Relaxed structures from a DFT study of the aqueous cleavage of the Ge-H bond of GeH(GeH3)2-H (a cluster model of germanium) by HF; no further explicit waters

They can include metastable forms and fragments. Learned potentials proposed many of the starting structures.

The reactants' complex (1 F, 3 Ge and 9 H atoms, singlet), relaxed in B3LYP-D4 in a continuum of water:
13
pbc="F F F"
Ge 2.002 -0.597 -1.115
Ge 0.327 0.812 -0.049
Ge -1.933 -0.03 -0.381
H 0.637 0.852 1.477
F -0.884 -0.117 3.387
H 3.427 -0.058 -0.868
H 1.757 -0.653 -2.637
H 1.916 -2.031 -0.554
H 0.441 2.274 -0.532
H -2.275 -0.048 -1.885
H -2.97 0.85 0.346
H -2.045 -1.469 0.161
H -0.398 0.215 2.65

The products' complex (1 F, 3 Ge and 9 H atoms, singlet), relaxed in B3LYP-D4 in a continuum of water:
13
pbc="F F F"
Ge 0.386 2.116 0.142
Ge -0.696 -0.006 0.688
Ge -0.831 -1.668 -1.097
H 2.37 -0.812 0.474
F -2.445 0.459 0.974
H 1.83 1.857 -0.322
H -0.402 2.789 -0.998
H 0.4 3.046 1.371
H -0.309 -0.582 2.068
H -1.602 -2.911 -0.613
H -1.572 -1.044 -2.294
H 0.586 -2.08 -1.535
H 2.284 -1.166 1.142
